Relaxed structures: P212121 BaSiO3(001) on P21/c ZrO2(110)

3 cells of BaSiO3(001) on 2 of ZrO2(110), with [110] along [1-10]; the film is strained by +2.4% and −1.1% in the plane and −0.4% along its normal. The learned potential PET-MAD placed the film on the substrate, for up to three pairs of terminations. DFT then relaxed up to 6 Å on each side of the interface, with the rest of the substrate held and the rest of the film rigid, and the same atoms of each slab alone.

The interface (18 Ba, 134 O, 18 Si and 40 Zr atoms), relaxed in r2SCAN+rVV10:
210
Lattice="-0.8306 7.2795 0 -10.6364 0 0 0 0 50.4" pbc="T T F"
O -7.856 4.173 7.698
O -2.538 4.173 7.698
O -10.375 4.269 7.753
O -5.057 4.269 7.753
O -7.554 7.166 7.828
O -2.236 7.166 7.828
O -9.332 0.494 8.034
O -4.014 0.494 8.034
Zr -9.202 2.585 8.071
Zr -3.884 2.585 8.071
Zr -9.099 5.926 8.198
Zr -3.781 5.926 8.198
O -10.879 2.266 9.193
O -5.561 2.266 9.193
Zr -6.532 4.085 9.325
Zr -1.214 4.085 9.325
Zr -5.697 0.221 9.479
Zr -0.379 0.221 9.479
O -8.201 2.708 9.722
O -2.883 2.708 9.722
O -10.58 5.817 9.788
O -5.261 5.817 9.788
O -7.942 5.721 9.904
O -2.624 5.721 9.904
O -9.55 0.74 11.333
O -6.898 0.65 11.252
O -4.232 0.74 11.333
O -1.58 0.65 11.252
O -6.539 3.644 11.422
O -1.221 3.644 11.422
Zr -9.193 6.253 11.563
Zr -3.875 6.253 11.563
Zr -8.265 2.401 11.767
Zr -2.947 2.401 11.767
O -9.199 4.216 12.007
O -3.881 4.216 12.007
O -10.942 5.966 12.736
O -5.623 5.966 12.736
Zr -5.677 0.512 13.044
Zr -0.359 0.512 13.044
Zr -10.941 3.964 13.237
Zr -5.623 3.964 13.237
O -8.283 6.591 13.343
O -2.964 6.591 13.343
O -9.709 2.185 13.452
O -7.05 2.24 13.505
O -4.391 2.185 13.452
O -1.732 2.24 13.505
O -6.909 4.419 14.898
O -1.591 4.419 14.898
O -9.568 4.474 14.951
O -4.25 4.474 14.951
O -5.676 0.068 15.06
O -0.358 0.068 15.06
Zr -8.336 2.695 15.166
Zr -3.018 2.695 15.166
Zr -8.282 6.147 15.359
Zr -2.963 6.147 15.359
O -8.335 0.693 15.667
O -3.017 0.693 15.667
O -10.111 2.43 16.374
O -4.793 2.43 16.374
Zr -10.995 4.255 16.683
Zr -5.677 4.255 16.683
Zr -10.11 0.428 16.875
Zr -4.792 0.428 16.875
O -7.452 3.055 16.982
O -2.134 3.055 16.982
O -9.709 5.928 17.09
O -4.391 5.928 17.09
O -7.05 5.983 17.143
O -1.732 5.983 17.143
O -6.079 0.883 18.536
O -0.76 0.883 18.536
O -8.738 0.938 18.589
O -3.419 0.938 18.589
O -10.995 3.811 18.698
O -5.676 3.811 18.698
Zr -8.336 6.438 18.804
Zr -3.018 6.438 18.804
Zr -7.451 2.611 18.997
Zr -2.133 2.611 18.997
O -8.335 4.436 19.306
O -3.017 4.436 19.306
O -10.079 6.184 20.044
O -4.771 6.181 20.053
Zr -10.181 0.714 20.297
Zr -4.842 0.723 20.315
Zr -10.097 4.154 20.49
Zr -4.768 4.161 20.51
O -7.414 6.762 20.614
O -2.121 6.763 20.609
O -8.893 2.376 20.717
O -3.562 2.381 20.723
O -6.225 2.466 20.787
O -0.91 2.462 20.783
O -0.712 4.669 22.119
O -6.071 4.638 22.183
O -3.421 4.582 22.225
O -10.265 0.397 22.321
O -8.73 4.552 22.267
O -4.901 0.441 22.363
Zr -7.468 2.872 22.472
Zr -2.139 2.932 22.499
Zr -7.394 6.352 22.645
Zr -2.116 6.291 22.663
O -7.623 0.858 22.825
O -2.191 0.874 22.911
Zr -10.131 4.492 23.919
Zr -9.259 0.509 24.026
O -3.751 2.68 24.004
Zr -5.002 4.366 23.991
Zr -3.785 0.546 24.091
O -9.196 2.602 24.164
O -6.48 3.05 24.168
O -1.17 3.369 24.196
O -8.796 6.14 24.236
O -3.538 6.03 24.291
O -0.823 6.179 24.31
O -6.103 6.252 24.331
Ba -2.388 4.437 26.12
O -9.082 0.22 26.237
O -10.173 4.804 26.231
O -3.77 0.744 26.269
O -5.133 4.244 26.271
Ba -7.146 7.122 26.399
O -1.327 1.934 26.675
Ba -9.504 2.543 27.089
Si -10.237 6.166 27.071
Si -2.637 1.298 27.284
O -6.816 2.216 27.343
Si -6.101 3.65 27.408
O -7.268 4.803 27.742
O -1.04 6.145 27.849
O -3.236 2.534 28.23
O -2.304 0.144 28.436
O -9.185 6.224 28.368
O -5.392 3.71 28.918
Si -8.187 5.097 29.106
Si -1.622 7.126 29.079
O -10.524 1.136 29.379
Si -4.264 2.666 29.505
O -8.934 3.76 29.579
Ba -7.585 1.251 29.994
O -4.92 1.296 30.011
Ba -0.996 3.673 30.096
Ba -4.741 6.058 30.152
O -7.455 5.898 30.282
O -1.874 6.174 30.34
O -3.517 3.483 30.667
O -7.157 1.971 32.451
O -10.979 4.397 32.451
O -4.165 6.824 32.451
Ba -4.289 2.171 32.771
Ba -8.111 4.597 32.771
Ba -1.297 7.024 32.771
O -1.69 2.16 33.348
O -5.513 4.586 33.348
O -9.335 7.013 33.348
Si -7.443 0.909 33.617
Si -0.629 3.336 33.617
Si -4.452 5.762 33.617
O -6.009 0.155 33.986
O -9.831 2.581 33.986
O -3.017 5.008 33.986
O -7.742 1.651 35.079
O -0.928 4.077 35.079
O -4.751 6.504 35.079
Si -5.219 0.194 35.45
Si -9.042 2.621 35.45
Si -2.228 5.047 35.45
O -4.661 1.675 35.731
O -8.483 4.101 35.731
O -1.669 6.528 35.731
Ba -1.968 1.612 36.291
Ba -5.79 4.038 36.291
Ba -9.612 6.465 36.291
O -9.851 1.877 36.616
O -3.037 4.303 36.616
O -6.859 6.73 36.616
O -2.654 0.725 38.631
O -6.476 3.152 38.631
O -10.299 5.578 38.631
Ba -5.552 0.517 38.97
Ba -9.374 2.943 38.97
Ba -2.56 5.37 38.97
O -8.151 0.521 39.626
O -1.337 2.948 39.626
O -5.159 5.374 39.626
Si -2.416 1.764 39.826
Si -6.238 4.191 39.826
Si -10.06 6.617 39.826
O -0.051 0.062 40.136
O -3.874 2.488 40.136
O -7.696 4.915 40.136
O -2.126 1.014 41.279
O -5.948 3.441 41.279
O -9.77 5.867 41.279
Si -0.774 0.096 41.658
Si -4.596 2.522 41.658
Si -8.418 4.949 41.658
O -5.16 1.048 41.957
O -8.982 3.475 41.957
O -2.168 5.901 41.957
Ba -7.877 1.069 42.402
Ba -1.063 3.496 42.402
Ba -4.885 5.922 42.402
O -10.529 0.937 42.679
O -3.715 3.363 42.679
O -7.537 5.79 42.679

The strained slab of P212121 BaSiO3(001) alone (18 Ba, 54 O and 18 Si atoms), relaxed in r2SCAN+rVV10:
90
Lattice="-0.8306 7.2795 0 -10.6364 0 0 0 0 30.24" pbc="T T F"
O -2.761 0.626 6.96
O -6.584 3.052 6.96
O -10.406 5.479 6.959
Ba -5.541 0.549 7.268
Ba -9.364 2.975 7.269
Ba -2.55 5.402 7.268
O -8.147 0.512 7.724
O -1.334 2.94 7.723
O -5.157 5.366 7.722
Si -2.407 1.775 8
Si -6.229 4.201 8
Si -10.051 6.627 8
O -10.639 0.164 8.374
O -3.826 2.591 8.375
O -7.649 5.015 8.375
O -2.08 1.121 9.516
O -5.902 3.548 9.516
O -9.726 5.972 9.516
Si -0.8 0.115 9.833
Si -4.622 2.542 9.834
Si -8.445 4.968 9.834
O -5.209 1.053 10.041
O -9.031 3.478 10.042
O -2.218 5.905 10.038
Ba -7.892 1.098 10.687
Ba -1.078 3.527 10.686
Ba -4.901 5.953 10.686
O -10.605 0.793 11.023
O -3.79 3.221 11.023
O -7.614 5.648 11.023
O -7.162 1.992 13.041
O -10.984 4.419 13.041
O -4.17 6.846 13.041
Ba -4.294 2.192 13.361
Ba -8.116 4.619 13.361
Ba -1.302 7.045 13.361
O -1.695 2.181 13.938
O -5.517 4.608 13.938
O -9.339 7.034 13.938
Si -7.448 0.93 14.207
Si -0.634 3.357 14.207
Si -4.456 5.784 14.207
O -6.014 0.176 14.576
O -9.836 2.603 14.576
O -3.022 5.029 14.576
O -7.747 1.672 15.668
O -0.933 4.099 15.668
O -4.755 6.525 15.668
Si -5.224 0.215 16.04
Si -9.046 2.642 16.04
Si -2.232 5.069 16.04
O -4.665 1.696 16.321
O -8.488 4.123 16.321
O -1.674 6.549 16.321
Ba -1.972 1.633 16.881
Ba -5.795 4.06 16.881
Ba -9.617 6.486 16.881
O -9.856 1.898 17.206
O -3.042 4.325 17.206
O -6.864 6.751 17.206
O -2.659 0.747 19.221
O -6.481 3.173 19.221
O -10.303 5.599 19.221
Ba -5.557 0.538 19.56
Ba -9.379 2.965 19.56
Ba -2.565 5.391 19.56
O -8.155 0.543 20.216
O -1.341 2.969 20.216
O -5.164 5.396 20.216
Si -2.42 1.785 20.416
Si -6.243 4.212 20.416
Si -10.065 6.638 20.416
O -0.056 0.083 20.725
O -3.878 2.51 20.725
O -7.701 4.936 20.725
O -2.13 1.036 21.869
O -5.953 3.462 21.869
O -9.775 5.889 21.869
Si -0.778 0.117 22.248
Si -4.601 2.544 22.248
Si -8.423 4.97 22.248
O -5.165 1.07 22.547
O -8.987 3.496 22.547
O -2.173 5.923 22.547
Ba -7.881 1.091 22.992
Ba -1.067 3.517 22.992
Ba -4.89 5.944 22.992
O -10.533 0.958 23.269
O -3.719 3.385 23.269
O -7.542 5.811 23.269
